Relaxed structures from a DFT study of the gas-phase ligand exchange RhCl(PF3)2 + SiH2Cl2 → RhH(PF3)2 + SiHCl3

They can include metastable forms and fragments. Learned potentials proposed many of the starting structures.

An intermediate (3 Cl, 6 F, 2 H, 2 P, 1 Rh and 1 Si atoms, singlet), relaxed in ωB97X-D3(BJ):
15
pbc="F F F"
Rh 0.753 -0.1 -0.55
Cl 0.719 0.412 -2.795
F -2.016 -1.195 -2.007
P -0.914 -1.617 -1.015
F -0.505 -2.982 -1.635
F -1.802 -2.124 0.158
F -0.366 -0.387 2.462
P 0.88 -0.555 1.558
F 1.949 0.128 2.442
F 1.215 -2.043 1.88
Cl -2.135 1.701 -0.383
Si -0.102 1.962 -0.237
H 1.807 1.065 -0.325
H 0.293 2.998 -1.196
Cl 0.224 2.735 1.641

The reactants' complex (3 Cl, 6 F, 2 H, 2 P, 1 Rh and 1 Si atoms, singlet), relaxed in ωB97X-D3(BJ):
15
pbc="F F F"
Rh 0.467 -0.611 0.266
Cl 2.25 -1.329 -1.015
F -0.95 0.749 2.827
P -1.199 0.059 1.465
F -2.244 1.03 0.859
F -2.166 -1.069 1.937
F -0.563 -0.854 -2.764
P -0.776 -1.506 -1.379
F -0.615 -3 -1.749
F -2.332 -1.432 -1.306
Cl 0.46 2.931 0.903
Si 1.48 1.433 -0.074
H 1.478 0.189 1.257
H 1.248 1.66 -1.51
Cl 3.461 1.751 0.282
